Relaxed structures: amorphous Nd0.8Sc0.2O1.5 on GaN

The learned potential PET-MAD made the insulator by melting and quenching. DFT then relaxed each cell, the stacks only partly.

A periodic stack with two interfaces, and hydrogen caps where the channel is cut (Ga120H18N120Nd32O69Sc8), relaxed in r2SCAN:
367
Lattice="9.5674 5.5237 0 -9.5674 5.5237 0 0 0 48.0177" pbc="T T T"
Ga -1.463 2.784 0.009
Ga 1.662 2.768 0.001
Ga -3.15 5.55 0.014
Ga 0.01 5.513 0.304
N 4.759 4.571 0.534
Ga -6.373 5.55 0.463
N -3.114 1.839 0.554
N -4.761 4.585 0.612
N 1.627 4.629 0.644
N 0.05 7.394 0.561
N 3.258 7.393 0.599
N -1.585 10.129 0.553
N 0.079 1.841 0.671
N -7.994 4.636 0.678
N -1.587 4.617 0.721
N -6.311 7.385 0.729
N -3.112 7.365 0.655
Ga 4.782 4.602 2.506
Ga 7.963 4.607 2.514
Ga 3.206 7.363 2.545
Ga 6.389 7.352 2.525
Ga 0.009 1.835 2.585
Ga -4.757 4.579 2.612
Ga -1.604 4.595 2.645
Ga 1.619 4.603 2.604
Ga -3.178 7.375 2.576
Ga -0.003 7.391 2.577
Ga 1.56 10.123 2.631
Ga 3.201 1.874 2.655
N 0 0 3.237
N -4.784 2.762 3.237
N -1.595 2.762 3.237
N 1.595 2.762 3.237
N 4.784 2.762 3.237
N -6.378 5.524 3.237
N -3.189 5.524 3.237
N 0 5.524 3.237
N 3.189 5.524 3.237
N 6.378 5.524 3.237
N -1.595 8.286 3.237
N 1.595 8.286 3.237
Ga 0 0 5.194
Ga -4.784 2.762 5.194
Ga -1.595 2.762 5.194
Ga 1.595 2.762 5.194
Ga 4.784 2.762 5.194
Ga -6.378 5.524 5.194
Ga -3.189 5.524 5.194
Ga 0 5.524 5.194
Ga 3.189 5.524 5.194
Ga 6.378 5.524 5.194
Ga -1.595 8.286 5.194
Ga 1.595 8.286 5.194
N -3.189 1.841 5.835
N 0 1.841 5.835
N 3.189 1.841 5.835
N -7.973 4.603 5.835
N -4.784 4.603 5.835
N -1.595 4.603 5.835
N 1.595 4.603 5.835
N 4.784 4.603 5.835
N 7.973 4.603 5.835
N -3.189 7.365 5.835
N 0 7.365 5.835
N 3.189 7.365 5.835
Ga -3.189 1.841 7.792
Ga 0 1.841 7.792
Ga 3.189 1.841 7.792
Ga -7.973 4.603 7.792
Ga -4.784 4.603 7.792
Ga -1.595 4.603 7.792
Ga 1.595 4.603 7.792
Ga 4.784 4.603 7.792
Ga 7.973 4.603 7.792
Ga -3.189 7.365 7.792
Ga 0 7.365 7.792
Ga 3.189 7.365 7.792
N 0 0 8.432
N -4.784 2.762 8.432
N -1.595 2.762 8.432
N 1.595 2.762 8.432
N 4.784 2.762 8.432
N -6.378 5.524 8.432
N -3.189 5.524 8.432
N 0 5.524 8.432
N 3.189 5.524 8.432
N 6.378 5.524 8.432
N -1.595 8.286 8.432
N 1.595 8.286 8.432
Ga 0 0 10.389
Ga -4.784 2.762 10.389
Ga -1.595 2.762 10.389
Ga 1.595 2.762 10.389
Ga 4.784 2.762 10.389
Ga -6.378 5.524 10.389
Ga -3.189 5.524 10.389
Ga 0 5.524 10.389
Ga 3.189 5.524 10.389
Ga 6.378 5.524 10.389
Ga -1.595 8.286 10.389
Ga 1.595 8.286 10.389
N -3.189 1.841 11.029
N 0 1.841 11.029
N 3.189 1.841 11.029
N -7.973 4.603 11.029
N -4.784 4.603 11.029
N -1.595 4.603 11.029
N 1.595 4.603 11.029
N 4.784 4.603 11.029
N 7.973 4.603 11.029
N -3.189 7.365 11.029
N 0 7.365 11.029
N 3.189 7.365 11.029
H -3.189 1.841 12.049
H 0 1.841 12.049
H 3.189 1.841 12.049
H -7.973 4.603 12.049
H -1.595 4.603 12.049
H 4.784 4.603 12.049
H -3.189 7.365 12.049
H 0 7.365 12.049
H 3.189 7.365 12.049
H -3.189 1.841 16.009
H 0 1.841 16.009
H 3.189 1.841 16.009
H -7.973 4.603 16.009
H -1.595 4.603 16.009
H 4.784 4.603 16.009
H -3.189 7.365 16.009
H 0 7.365 16.009
H 3.189 7.365 16.009
N -3.189 1.841 17.029
N 0 1.841 17.029
N 3.189 1.841 17.029
N -7.973 4.603 17.029
N -4.784 4.603 17.029
N -1.595 4.603 17.029
N 1.595 4.603 17.029
N 4.784 4.603 17.029
N 7.973 4.603 17.029
N -3.189 7.365 17.029
N 0 7.365 17.029
N 3.189 7.365 17.029
Ga 0 0 17.669
Ga -4.784 2.762 17.669
Ga -1.595 2.762 17.669
Ga 1.595 2.762 17.669
Ga 4.784 2.762 17.669
Ga -6.378 5.524 17.669
Ga -3.189 5.524 17.669
Ga 0 5.524 17.669
Ga 3.189 5.524 17.669
Ga 6.378 5.524 17.669
Ga -1.595 8.286 17.669
Ga 1.595 8.286 17.669
N 0 0 19.626
N -4.784 2.762 19.626
N -1.595 2.762 19.626
N 1.595 2.762 19.626
N 4.784 2.762 19.626
N -6.378 5.524 19.626
N -3.189 5.524 19.626
N 0 5.524 19.626
N 3.189 5.524 19.626
N 6.378 5.524 19.626
N -1.595 8.286 19.626
N 1.595 8.286 19.626
Ga -3.189 1.841 20.266
Ga 0 1.841 20.266
Ga 3.189 1.841 20.266
Ga -7.973 4.603 20.266
Ga -4.784 4.603 20.266
Ga -1.595 4.603 20.266
Ga 1.595 4.603 20.266
Ga 4.784 4.603 20.266
Ga 7.973 4.603 20.266
Ga -3.189 7.365 20.266
Ga 0 7.365 20.266
Ga 3.189 7.365 20.266
N -3.189 1.841 22.223
N 0 1.841 22.223
N 3.189 1.841 22.223
N -7.973 4.603 22.223
N -4.784 4.603 22.223
N -1.595 4.603 22.223
N 1.595 4.603 22.223
N 4.784 4.603 22.223
N 7.973 4.603 22.223
N -3.189 7.365 22.223
N 0 7.365 22.223
N 3.189 7.365 22.223
Ga 0 0 22.863
Ga -4.784 2.762 22.863
Ga -1.595 2.762 22.863
Ga 1.595 2.762 22.863
Ga 4.784 2.762 22.863
Ga -6.378 5.524 22.863
Ga -3.189 5.524 22.863
Ga 0 5.524 22.863
Ga 3.189 5.524 22.863
Ga 6.378 5.524 22.863
Ga -1.595 8.286 22.863
Ga 1.595 8.286 22.863
N 0 0 24.82
N -4.784 2.762 24.82
N -1.595 2.762 24.82
N 1.595 2.762 24.82
N 4.784 2.762 24.82
N -6.378 5.524 24.82
N -3.189 5.524 24.82
N 0 5.524 24.82
N 3.189 5.524 24.82
N 6.378 5.524 24.82
N -1.595 8.286 24.82
N 1.595 8.286 24.82
Ga 1.553 4.594 25.41
Ga 4.81 4.589 25.402
Ga 3.19 7.41 25.414
Ga -1.61 10.117 25.431
Ga -3.197 1.849 25.517
Ga -0.011 1.863 25.469
Ga -1.612 4.605 25.528
Ga -6.381 7.349 25.488
Ga -3.19 7.355 25.518
Ga 0.001 7.36 25.475
Ga 1.613 10.114 25.476
Ga -4.785 4.594 25.562
N 4.765 4.607 27.345
N 3.14 7.389 27.346
N 1.531 4.617 27.367
N 7.945 4.609 27.373
N -6.419 7.315 27.431
N -0.022 7.346 27.386
N -0.018 1.862 27.47
N -4.84 4.535 27.549
N -1.649 4.594 27.479
Ga 3.151 5.54 27.532
N -3.223 7.38 27.483
N 6.339 7.356 27.466
N 1.572 10.085 27.471
Ga 9.542 5.514 27.765
Ga 4.715 2.773 28.045
Ga 1.605 2.797 28.074
Ga -0.073 5.546 28.129
Ga 6.359 5.514 28.095
Ga -1.574 8.285 28.065
Ga -1.662 2.765 28.185
Ga -6.415 5.487 28.205
Ga 1.542 8.212 28.154
Ga 4.71 8.172 28.234
Ga -3.243 5.514 28.265
O 4.381 3.106 29.818
O -1.28 8.488 29.836
O 1.752 3.152 29.855
O 6.318 5.279 29.872
O -0.04 5.595 29.942
O 1.653 7.958 29.936
O -1.647 2.623 30.011
O -3.398 5.593 30.039
O 4.412 7.554 29.97
O -6.687 5.545 30.06
Nd 3.326 5.233 30.768
Sc 3.064 1.845 30.96
Sc -0.084 7.414 31.113
Nd -3.221 8.751 31.117
Nd -0.04 3.74 31.298
Nd 6.337 7.051 31.398
Nd 3.005 9.132 31.54
O -4.871 7.295 32.091
O 1.649 5.297 32.207
O -1.792 7.178 32.216
O 1.63 2.271 32.341
O 4.881 4.798 32.273
Nd -3.375 5.467 32.297
O 0.894 8.621 32.45
O -4.346 3.243 32.572
O 7.909 6.475 32.968
Nd 0.6 0.445 33.405
O -1.291 4.348 33.461
O -6.885 4.774 33.626
Nd 4.727 2.964 34.215
Nd 1.235 4.255 34.28
O -4.052 6.338 34.587
O 0.192 2.278 34.84
Nd -2.067 2.371 34.793
Nd 0.871 8.336 34.793
O -1.382 8.239 35.256
Nd -1.862 6.04 35.351
O 2.891 3.171 35.458
Nd -5.485 4.543 35.471
O 0.571 6.029 35.524
O 0.173 10.539 35.465
O 5.73 4.326 35.692
O -3.217 3.983 36.045
Sc 7.711 4.511 36.007
O 2.443 8.57 36.431
Nd 1.351 1.658 36.788
O 7.521 6.664 36.816
O -6.341 5.606 37.291
O -1.677 5.985 37.722
O 0.247 3.569 37.833
Nd 4.606 4.06 37.777
Nd 0.941 5.791 37.927
O -2.058 9.492 37.88
Nd -2.526 3.953 38.259
O 3.178 5.737 38.319
O 2.895 2.523 38.386
Nd 1.784 9.456 38.439
O 0.54 0.47 38.768
Sc -1.928 7.726 38.773
Nd 7.76 6.001 38.948
O 0.168 7.83 38.881
Sc -5.485 6.44 38.995
O -4.007 7.763 39.021
O -4.349 4.652 39.515
O 5.628 5.144 39.836
O -1.541 2.602 39.882
Nd 1.081 2.696 39.865
O 1.146 5.369 40.465
Nd 3.628 6.153 40.523
O 2.508 8.361 40.472
O -6.509 6.173 40.746
O -1.902 7.884 40.806
O 3.206 3.573 41.221
Nd 5.652 3.362 41.368
Nd 0.228 7.488 41.365
Nd -5.544 4.101 41.543
O 5.407 7.713 41.807
Nd -1.964 3.176 42.078
O 0.349 2.788 42.163
Sc 1.549 4.574 42.395
Sc 2.975 1.812 42.476
O 3.037 5.97 42.985
O -4.708 7.365 43.136
O 0.171 5.814 43.173
O 5.975 4.563 43.408
O -0.09 8.657 43.419
O -3.057 4.649 43.61
O 3.36 8.672 43.692
O 2.302 3.283 43.758
O -7.385 6.031 43.817
Nd 5.11 6.797 43.915
O -2.056 1.94 44.016
Nd -2.928 6.831 44.547
Nd 1.559 7.23 44.458
Nd 0.558 2.097 44.737
Nd -1.483 10.113 44.677
Nd 3.99 3.876 45.041
Nd -6.272 4.691 45.198
Sc -2.679 3.565 45.286
O -4.456 2.886 46.024
O 6.158 5.347 46.017
O 2.975 5.762 46.044
O -1.571 8.204 46.023
O -0.006 0.198 46.092
O -3.042 5.343 46.237
O -4.585 7.706 46.17
O 1.904 8.752 46.224
O 2.088 2.758 46.293
O -1 3.215 46.306
Ga 6.363 5.501 47.811
Ga -0.001 0.043 47.907
Ga -4.706 2.728 47.866
Ga 3.182 5.578 47.859
Ga -4.709 8.197 47.944
Ga -1.582 8.296 47.853
Ga 1.678 8.34 47.972

A periodic stack with two interfaces, and hydrogen caps where the channel is cut (Ga120H18N120Nd32O69Sc8), relaxed in r2SCAN:
367
Lattice="9.5674 5.5237 0 -9.5674 5.5237 0 0 0 49.0961" pbc="T T T"
Ga 4.719 2.8 0.004
Ga -3.171 5.481 0.427
Ga 6.354 5.52 0.37
N -7.939 4.606 0.534
N -4.787 4.561 0.626
N -1.551 4.568 0.624
N 1.6 4.601 0.585
N -6.39 7.354 0.645
N 0.008 7.413 0.556
N 3.185 7.364 0.607
N -1.605 10.094 0.611
N -3.181 1.843 0.687
N 0.016 1.801 0.654
N 4.748 4.623 0.681
N -3.228 7.353 0.662
Ga -7.965 4.598 2.516
Ga 1.601 4.599 2.542
Ga 0.015 7.377 2.53
Ga 3.178 7.362 2.543
Ga 0.013 1.832 2.573
Ga 3.177 1.834 2.57
Ga -3.19 1.865 2.632
Ga -4.819 4.585 2.609
Ga -1.557 4.585 2.619
Ga 4.753 4.601 2.631
Ga -3.194 7.391 2.63
Ga -1.571 10.117 2.604
N 0 0 3.237
N -4.784 2.762 3.237
N -1.595 2.762 3.237
N 1.595 2.762 3.237
N 4.784 2.762 3.237
N -6.378 5.524 3.237
N -3.189 5.524 3.237
N 0 5.524 3.237
N 3.189 5.524 3.237
N 6.378 5.524 3.237
N -1.595 8.286 3.237
N 1.595 8.286 3.237
Ga 0 0 5.194
Ga -4.784 2.762 5.194
Ga -1.595 2.762 5.194
Ga 1.595 2.762 5.194
Ga 4.784 2.762 5.194
Ga -6.378 5.524 5.194
Ga -3.189 5.524 5.194
Ga 0 5.524 5.194
Ga 3.189 5.524 5.194
Ga 6.378 5.524 5.194
Ga -1.595 8.286 5.194
Ga 1.595 8.286 5.194
N -3.189 1.841 5.835
N 0 1.841 5.835
N 3.189 1.841 5.835
N -7.973 4.603 5.835
N -4.784 4.603 5.835
N -1.595 4.603 5.835
N 1.595 4.603 5.835
N 4.784 4.603 5.835
N 7.973 4.603 5.835
N -3.189 7.365 5.835
N 0 7.365 5.835
N 3.189 7.365 5.835
Ga -3.189 1.841 7.792
Ga 0 1.841 7.792
Ga 3.189 1.841 7.792
Ga -7.973 4.603 7.792
Ga -4.784 4.603 7.792
Ga -1.595 4.603 7.792
Ga 1.595 4.603 7.792
Ga 4.784 4.603 7.792
Ga 7.973 4.603 7.792
Ga -3.189 7.365 7.792
Ga 0 7.365 7.792
Ga 3.189 7.365 7.792
N 0 0 8.432
N -4.784 2.762 8.432
N -1.595 2.762 8.432
N 1.595 2.762 8.432
N 4.784 2.762 8.432
N -6.378 5.524 8.432
N -3.189 5.524 8.432
N 0 5.524 8.432
N 3.189 5.524 8.432
N 6.378 5.524 8.432
N -1.595 8.286 8.432
N 1.595 8.286 8.432
Ga 0 0 10.389
Ga -4.784 2.762 10.389
Ga -1.595 2.762 10.389
Ga 1.595 2.762 10.389
Ga 4.784 2.762 10.389
Ga -6.378 5.524 10.389
Ga -3.189 5.524 10.389
Ga 0 5.524 10.389
Ga 3.189 5.524 10.389
Ga 6.378 5.524 10.389
Ga -1.595 8.286 10.389
Ga 1.595 8.286 10.389
N -3.189 1.841 11.029
N 0 1.841 11.029
N 3.189 1.841 11.029
N -7.973 4.603 11.029
N -4.784 4.603 11.029
N -1.595 4.603 11.029
N 1.595 4.603 11.029
N 4.784 4.603 11.029
N 7.973 4.603 11.029
N -3.189 7.365 11.029
N 0 7.365 11.029
N 3.189 7.365 11.029
H -3.189 1.841 12.049
H 0 1.841 12.049
H 3.189 1.841 12.049
H -7.973 4.603 12.049
H -1.595 4.603 12.049
H 4.784 4.603 12.049
H -3.189 7.365 12.049
H 0 7.365 12.049
H 3.189 7.365 12.049
H -3.189 1.841 16.009
H 0 1.841 16.009
H 3.189 1.841 16.009
H -7.973 4.603 16.009
H -1.595 4.603 16.009
H 4.784 4.603 16.009
H -3.189 7.365 16.009
H 0 7.365 16.009
H 3.189 7.365 16.009
N -3.189 1.841 17.029
N 0 1.841 17.029
N 3.189 1.841 17.029
N -7.973 4.603 17.029
N -4.784 4.603 17.029
N -1.595 4.603 17.029
N 1.595 4.603 17.029
N 4.784 4.603 17.029
N 7.973 4.603 17.029
N -3.189 7.365 17.029
N 0 7.365 17.029
N 3.189 7.365 17.029
Ga 0 0 17.669
Ga -4.784 2.762 17.669
Ga -1.595 2.762 17.669
Ga 1.595 2.762 17.669
Ga 4.784 2.762 17.669
Ga -6.378 5.524 17.669
Ga -3.189 5.524 17.669
Ga 0 5.524 17.669
Ga 3.189 5.524 17.669
Ga 6.378 5.524 17.669
Ga -1.595 8.286 17.669
Ga 1.595 8.286 17.669
N 0 0 19.626
N -4.784 2.762 19.626
N -1.595 2.762 19.626
N 1.595 2.762 19.626
N 4.784 2.762 19.626
N -6.378 5.524 19.626
N -3.189 5.524 19.626
N 0 5.524 19.626
N 3.189 5.524 19.626
N 6.378 5.524 19.626
N -1.595 8.286 19.626
N 1.595 8.286 19.626
Ga -3.189 1.841 20.266
Ga 0 1.841 20.266
Ga 3.189 1.841 20.266
Ga -7.973 4.603 20.266
Ga -4.784 4.603 20.266
Ga -1.595 4.603 20.266
Ga 1.595 4.603 20.266
Ga 4.784 4.603 20.266
Ga 7.973 4.603 20.266
Ga -3.189 7.365 20.266
Ga 0 7.365 20.266
Ga 3.189 7.365 20.266
N -3.189 1.841 22.223
N 0 1.841 22.223
N 3.189 1.841 22.223
N -7.973 4.603 22.223
N -4.784 4.603 22.223
N -1.595 4.603 22.223
N 1.595 4.603 22.223
N 4.784 4.603 22.223
N 7.973 4.603 22.223
N -3.189 7.365 22.223
N 0 7.365 22.223
N 3.189 7.365 22.223
Ga 0 0 22.863
Ga -4.784 2.762 22.863
Ga -1.595 2.762 22.863
Ga 1.595 2.762 22.863
Ga 4.784 2.762 22.863
Ga -6.378 5.524 22.863
Ga -3.189 5.524 22.863
Ga 0 5.524 22.863
Ga 3.189 5.524 22.863
Ga 6.378 5.524 22.863
Ga -1.595 8.286 22.863
Ga 1.595 8.286 22.863
N 0 0 24.82
N -4.784 2.762 24.82
N -1.595 2.762 24.82
N 1.595 2.762 24.82
N 4.784 2.762 24.82
N -6.378 5.524 24.82
N -3.189 5.524 24.82
N 0 5.524 24.82
N 3.189 5.524 24.82
N 6.378 5.524 24.82
N -1.595 8.286 24.82
N 1.595 8.286 24.82
Ga 6.357 7.365 25.349
Ga -1.597 4.64 25.444
Ga 4.756 4.587 25.425
Ga -1.57 10.119 25.439
Ga 0.05 1.82 25.455
Ga -4.799 4.619 25.501
Ga 1.596 4.602 25.534
Ga -6.383 7.351 25.549
Ga -3.193 7.373 25.492
Ga 0.013 7.36 25.497
Ga 3.18 7.387 25.512
Ga 1.589 10.121 25.566
N 6.395 7.333 27.301
N 0.062 1.844 27.425
N -4.808 4.631 27.435
N -1.621 4.592 27.431
N 4.75 4.604 27.365
N 7.968 4.615 27.382
N 0.002 7.319 27.426
N -3.195 7.385 27.432
N 1.62 4.63 27.505
N -6.392 7.341 27.515
N 3.212 7.472 27.461
N 1.507 10.129 27.543
Ga -1.559 2.721 27.6
Ga 6.353 5.491 27.702
Ga -4.677 2.801 28.053
Ga 4.771 2.778 28.121
Ga -3.24 5.557 28.105
Ga 3.225 5.624 28.102
Ga -1.58 8.286 28.053
Ga -0.004 5.503 28.162
Ga 1.527 8.276 28.222
Ga 1.624 2.79 28.261
Ga -6.424 5.479 28.276
Ga 9.478 5.548 28.253
O -3.981 2.78 29.782
O 3.672 5.908 29.823
O -1.323 8.519 29.803
O 4.832 3.029 29.92
O -3.192 5.518 29.927
O -0.57 0.413 29.974
O -0.336 5.373 29.981
O 1.56 2.831 30.086
O -6.499 5.221 30.086
O 1.458 7.953 30.054
Nd -2.009 3.719 30.708
Sc -0.308 7.151 30.969
Nd 3.626 8.175 30.96
Nd 3.249 4.308 31.345
Nd -4.175 6.983 31.427
Nd 1.36 0.875 31.484
Nd 7.539 4.528 31.552
O -2.063 7.723 32.078
O -6.276 7.356 32.363
O 3.437 6.479 32.542
O 5.106 3.968 32.626
O -2.162 4.457 32.717
O 7.177 6.493 32.763
O 0.022 10.244 32.773
O 0.334 6.608 32.882
O -5.61 3.701 33.119
O 0.23 2.06 33.378
Nd 0.026 4.358 33.869
Nd 2.088 7.866 33.891
Nd 5.285 6.016 34.004
Sc 8.716 5.974 34.102
Nd -1.563 7.635 34.293
Nd 3.898 2.657 34.393
Nd -3.718 4.32 34.372
O 2.244 4.321 34.437
O 7.284 4.407 34.455
O -3.771 6.726 34.637
O -3.54 2.342 35.443
O -1.156 5.455 35.486
O 3.346 7.071 35.528
O 0.452 7.875 35.691
O 4.986 4.427 35.922
O 8.899 5.34 36.284
Sc 6.972 4.484 36.518
Nd 2.837 5.157 36.505
O -5.843 7.277 36.557
Sc -3.869 6.84 36.778
O -2.16 8.036 36.803
Sc 0.506 9.395 36.984
O -4.161 4.944 37.161
Sc -0.517 6.461 37.162
Nd 4.506 8.294 37.166
O -7.179 4.147 37.439
O 0.997 5.386 37.854
Nd -6.341 6.189 38.418
O 3.925 6.264 38.351
O 0.014 8.254 38.583
O 6.708 4.507 38.652
O -1.644 6.078 38.806
O -4.194 7.318 38.925
Sc -2.103 8.084 39.185
O 2.349 2.684 39.273
O -1.777 2.933 39.514
O -5.344 3.577 39.471
Nd 4.282 4.211 39.488
Nd 2.243 7.635 39.528
Nd 0.487 3.965 39.619
Nd -3.265 4.66 39.682
Nd 7.151 6.33 40.198
O 2.192 5.501 40.628
O -0.439 0.376 41.202
O 5.314 5.067 41.213
O -1.899 8.344 41.215
O 1.538 8.1 41.64
O -0.028 4.101 41.964
O -3.405 5.31 41.953
O -2.907 1.892 42.307
Nd -0.155 9.399 42.26
Nd 1.116 5.984 42.587
Nd -0.297 2.005 42.813
Nd 4.736 6.246 43.031
Nd -2.841 7.149 43.007
Nd -3.368 3.751 43.64
O -0.534 7.513 43.744
O 2.652 5.788 44.328
O -0.204 10.917 44.316
O 4.34 8.205 44.374
O -1.635 2.514 44.623
O 1.352 2.545 44.577
O -4.608 7.627 44.571
O 5.547 5.29 44.924
O -2.425 5.575 44.902
Nd 3.602 3.902 45.537
Nd 7.563 6.094 45.734
Nd -7.975 6.165 45.864
Nd -0.229 3.723 45.963
Nd -0.18 7.598 45.989
Sc 3.55 7.362 46.066
Nd -3.914 6.611 46.366
O 1.815 8.215 47.032
O -6.033 5.683 47.148
O 1.525 2.642 47.203
O 3.291 5.594 47.158
O -0.095 5.657 47.206
O -1.977 8.044 47.214
O 4.933 8.055 47.239
O -0.142 10.902 47.181
O -1.543 2.443 47.285
O 4.721 2.965 47.321
Ga 1.658 8.299 48.909
Ga 1.592 2.736 49.025
Ga -6.334 5.549 48.958
Ga 3.181 5.541 48.963
Ga 0.033 5.558 49.026
Ga 4.797 8.234 49.008
Ga -1.652 8.254 49.008
Ga 0 11.039 48.998
Ga -1.571 2.683 49.065
